Relaxed surfaces of Ti6ON (P-31c)

Miller indices refer to the conventional cell with roughly a = 5.2 Å, c = 9.5 Å. A slab's termination, or an adsorbate's site, needn't be the most stable one. Unless it was free, the lattice is the bulk crystal's, which may come from another functional.

A (0001) slab (4 N, 4 O and 24 Ti atoms), relaxed in RPBE:
32
Lattice="5.2117 0 0 0 9.027 0 0 0 24.2727" pbc="T T F"
O 2.551 7.612 7.619
N 2.565 4.426 7.653
Ti 3.384 6.002 8.395
Ti 3.454 3.032 8.602
Ti 0.914 4.491 8.615
Ti 3.47 8.985 8.616
Ti 0.843 1.497 8.727
Ti 0.91 7.552 8.653
Ti 1.699 0.044 10.909
Ti 4.337 1.469 10.905
Ti 1.778 3.021 10.901
Ti 4.299 4.545 10.854
Ti 1.739 5.971 10.865
Ti 4.382 7.545 10.867
N 5.206 0 12.149
N 2.611 4.513 12.123
O 0.005 6.023 12.109
O 2.601 1.509 12.164
Ti 3.518 0.032 13.419
Ti 0.867 1.457 13.408
Ti 3.435 3.032 13.406
Ti 0.907 4.558 13.364
Ti 3.481 5.982 13.368
Ti 0.828 7.535 13.371
Ti 1.763 6.01 15.545
Ti 1.696 3.038 15.62
Ti 4.348 4.472 15.656
Ti 4.363 7.545 15.67
Ti 1.692 9.005 15.658
Ti 4.434 1.489 15.877
N 0.041 8.94 16.62
O 0.055 3.098 16.653

A (0001) slab with CO added as an adsorbate (1 C, 4 N, 5 O and 24 Ti atoms), relaxed in RPBE with the first 24 atoms held:
34
Lattice="5.2117 0 0 0 9.027 0 0 0 24.2727" pbc="T T F"
N 2.565 4.426 6.403
O 2.551 7.612 6.369
Ti 3.384 6.002 7.145
Ti 3.454 3.032 7.352
Ti 0.914 4.491 7.365
Ti 0.91 7.552 7.403
Ti 3.47 8.985 7.366
Ti 0.843 1.497 7.477
Ti 4.299 4.545 9.604
Ti 1.739 5.971 9.615
Ti 4.382 7.545 9.617
Ti 1.699 0.044 9.659
Ti 4.337 1.469 9.655
Ti 1.778 3.021 9.651
N 5.206 0 10.899
O 2.601 1.509 10.914
N 2.611 4.513 10.873
O 0.005 6.023 10.859
Ti 0.907 4.558 12.114
Ti 3.481 5.982 12.118
Ti 0.828 7.535 12.121
Ti 3.518 0.032 12.169
Ti 0.867 1.457 12.158
Ti 3.435 3.032 12.156
Ti 1.633 5.998 14.271
Ti 1.704 3.034 14.355
Ti 4.432 7.671 14.428
Ti 4.351 4.499 14.539
Ti 1.784 8.903 14.512
Ti 4.499 1.529 14.6
C 3.402 6.05 15.333
N 0.123 0.038 15.411
O 0.112 3.103 15.447
O 2.703 7.212 15.597

A (0001) slab with CO added as an adsorbate (1 C, 4 N, 5 O and 24 Ti atoms), relaxed in RPBE with the first 24 atoms held:
34
Lattice="5.2117 0 0 0 9.027 0 0 0 24.2727" pbc="T T F"
N 2.565 4.426 6.403
O 2.551 7.612 6.369
Ti 3.384 6.002 7.145
Ti 3.454 3.032 7.352
Ti 0.914 4.491 7.365
Ti 0.91 7.552 7.403
Ti 3.47 8.985 7.366
Ti 0.843 1.497 7.477
Ti 4.299 4.545 9.604
Ti 1.739 5.971 9.615
Ti 4.382 7.545 9.617
Ti 1.699 0.044 9.659
Ti 4.337 1.469 9.655
Ti 1.778 3.021 9.651
N 5.206 0 10.899
O 2.601 1.509 10.914
N 2.611 4.513 10.873
O 0.005 6.023 10.859
Ti 0.907 4.558 12.114
Ti 3.481 5.982 12.118
Ti 0.828 7.535 12.121
Ti 3.518 0.032 12.169
Ti 0.867 1.457 12.158
Ti 3.435 3.032 12.156
Ti 1.739 6.028 14.271
Ti 1.663 9.003 14.376
Ti 4.406 4.409 14.539
Ti 4.468 1.437 14.578
Ti 1.808 3.183 14.624
Ti 4.341 7.456 14.585
O 0.062 2.959 15.439
N 0.048 8.889 15.395
C 2.616 4.711 15.592
O 3.366 5.881 15.672
